Relaxed surfaces of Ba2PtZn (P63/mmc)

Miller indices refer to the conventional cell with roughly a = 4.5 Å, c = 16.2 Å. A slab's termination, or an adsorbate's site, needn't be the most stable one. Unless it was free, the lattice is the bulk crystal's, which may come from another functional.

A (0001) slab (4 Ba, 2 Pt and 2 Zn atoms), relaxed in r2SCAN+rVV10:
8
Lattice="4.5058 0 0 -2.2529 3.9022 0 0 0 28.2667" pbc="T T F"
Ba 0 2.601 7.921
Pt 2.253 1.301 9.914
Zn 0 0 9.967
Ba 0 2.601 12.062
Ba 2.253 1.301 16.205
Zn 0 0 18.3
Pt 0 2.601 18.353
Ba 2.253 1.301 20.345

A (0001) slab (4 Ba, 2 Pt and 2 Zn atoms), relaxed in RPBE:
8
Lattice="4.4921 0 0 -2.246 3.8902 0 0 0 28.1027" pbc="T T F"
Ba 0 2.593 7.547
Pt 2.246 1.297 9.629
Zn 0 0 9.697
Ba 0 2.593 11.886
Ba 2.246 1.297 16.217
Zn 0 0 18.406
Pt 0 2.593 18.474
Ba 2.246 1.297 20.555

A (0001) slab with N added as an adsorbate (12 Ba, 1 N, 6 Pt and 6 Zn atoms), relaxed in RPBE with the first 15 atoms held:
25
Lattice="0 7.7805 0 -6.7381 3.8902 0 0 0 28.1027" pbc="T T F"
Ba -4.492 2.593 6.297
Ba 0 2.593 6.297
Ba -2.246 6.484 6.297
Zn 0 0 8.447
Pt -2.246 1.297 8.379
Zn -2.246 3.89 8.447
Pt -4.492 5.187 8.379
Pt 0 5.187 8.379
Zn -4.492 7.78 8.447
Ba -4.492 2.593 10.636
Ba 0 2.593 10.636
Ba -2.246 6.484 10.636
Ba -2.246 1.297 14.967
Ba -4.492 5.187 14.967
Ba 0 5.187 14.967
Pt -4.444 2.566 16.947
Pt -0.001 2.65 16.946
Pt -2.295 6.456 16.946
Zn -2.247 3.89 17.2
Zn -4.493 7.781 17.2
Zn -0.001 0 17.326
N -0.001 0.001 19.448
Ba -2.108 1.217 19.389
Ba -4.632 5.107 19.389
Ba -0.001 5.348 19.389

A (0001) slab with N added as an adsorbate (12 Ba, 1 N, 6 Pt and 6 Zn atoms), relaxed in RPBE with the first 15 atoms held:
25
Lattice="0 7.7805 0 -6.7381 3.8902 0 0 0 28.1027" pbc="T T F"
Ba -4.492 2.593 6.297
Ba 0 2.593 6.297
Ba -2.246 6.484 6.297
Zn 0 0 8.447
Pt -2.246 1.297 8.379
Zn -2.246 3.89 8.447
Pt -4.492 5.187 8.379
Pt 0 5.187 8.379
Zn -4.492 7.78 8.447
Ba -4.492 2.593 10.636
Ba 0 2.593 10.636
Ba -2.246 6.484 10.636
Ba -2.246 1.297 14.967
Ba -4.492 5.187 14.967
Ba 0 5.187 14.967
Pt 0 2.593 16.907
Pt -4.492 2.593 17.035
Pt -2.246 6.484 17.035
Zn -2.27 3.904 17.156
Zn -4.468 7.794 17.156
Zn 0 7.753 17.156
Ba -2.049 1.411 19.494
Ba 0 4.959 19.494
Ba -4.689 5.301 19.494
N 0 2.593 19.967
